Relaxed crystal structures

V7O8 (C2/m), relaxed in r2SCAN+U:
{"group": "C2/m", "cell": {"a": 5.945, "b": 8.57, "c": 6.757, "beta": 116.09}, "sites": [["V", "2a", 0, 0, 0], ["V", "4i", 0.2716, 0, 0.5154], ["V", "8j", 0.1278, 0.2507, 0.7592], ["O", "4f", 0.25, 0.25, 0.5], ["O", "4g", 0, 0.2328, 0], ["O", "4i", 0.0954, 0, 0.7253], ["O", "4i", 0.3565, 0, 0.2516]]}
